Crystal record: BaV2P2 (I4/mmm)

The starting structure is a guess, made by putting other elements into another crystal's structure, and relaxing or resizing it with learned potentials.

How was it computed?
The DFT code relaxed the cell in r2SCAN, with the DFT code's soft PAW datasets, plane waves to 500 eV, Gaussian smearing of 0.1 eV. A copy was also relaxed with the hybrid HSE06.

Computing times, on virtual CPUs of a shared AMD EPYC server
Method | k-points | One run
r2SCAN | 10×10×10 | 38 s on 1 CPU
r2SCAN+SOC | 10×10×10 | 79 s on 1 CPU
HSE06 | 8×8×8 | 49 s on 4 CPUs
PBEsol+DMFT (w2dynamics) | 10×10×10 | not given
One run is the wall time to compute the 5-atom cell from scratch, at fixed geometry with those k-points, plus any analysis of its bands, orbitals and charges, which differs between methods. DMFT's k-points and times are for primitive cells, which can have fewer atoms, and one run covers its bands and all the iterations of its loop.

The formation energy's elemental references include orthorhombic P. The plasma energy is the unscreened one, from the bands' slopes on the Fermi surface, which was sampled on a fine grid of its own, and not on the k-mesh. It is not the plasmon's energy, which is shifted by transitions between bands. Among metals that have been measured, Drude fits to optical data mostly come within 10% of such values for simple and noble metals. They are up to about 40% lower for transition metals and their compounds, and lower still for strongly correlated ones. The mean over directions is a root mean square, and can be far from the value in any one direction: here the values in the basal plane and along c differ by a factor of up to 1.8. The resistivity is only the part that phonons cause in a perfect, ordered crystal, by the Boltzmann equation with harmonic phonons and no thermal expansion. In tests, half of 74 compounds measured 1.1 to 2 times r2SCAN's value, or 1.2 to 2.1 times PBEsol's, in part from their defects. A quarter measured more, carbides often several times as much, and a few about a third less than was computed. The mean over directions is the inverse of the mean conductivity, and is near a polycrystal's value. HSE06 tends to make a metal's bands too wide and its moments too large, so a GGA is often nearer to measurement.

What does the calculation predict?
Property | Method and value
Formation energy (eV/atom) | r2SCAN gives −0.992, HSE06 gives −0.980
Volume per atom (Å³) | r2SCAN gives 19.74, HSE06 gives 19.27
Resistivity from phonons at 300 K (mean over directions), in μΩ cm | r2SCAN gives 47.6
Drude plasma energy (mean over directions), in eV | r2SCAN gives 3.18

It has no band gap in r2SCAN, and the states at the Fermi level are mainly V d. It has none in HSE06 either. PBEsol in a DFT program disagrees on the resistivity from phonons at 300 K (mean over directions), giving 31.6 μΩ cm. Dynamical mean-field theory (PBEsol+DMFT in w2dynamics; U = 4.9 eV and J = 0.64 eV on V d; a static U of 2 eV on P p) describes the paramagnet at 600 K. Such results depend on U and J, and some true Mott insulators stay metals. The paramagnet is a Fermi liquid. It has a mass enhancement of 1.5 and no large unscreened d moment.

What is known of its stability?
At 0 K, r2SCAN finds no imaginary vibration in a supercell of 320 atoms.

Where are the atoms?
data_BaV2P2
_symmetry_space_group_name_H-M 'I4/mmm'
_symmetry_Int_Tables_number 139
_cell_length_a 3.811
_cell_length_b 3.811
_cell_length_c 13.592
_cell_angle_alpha 90
_cell_angle_beta 90
_cell_angle_gamma 90
loop_
_atom_site_label
_atom_site_fract_x
_atom_site_fract_y
_atom_site_fract_z
P1 0 0 0.3569
V1 0 0.5 0.25
Ba1 0 0 0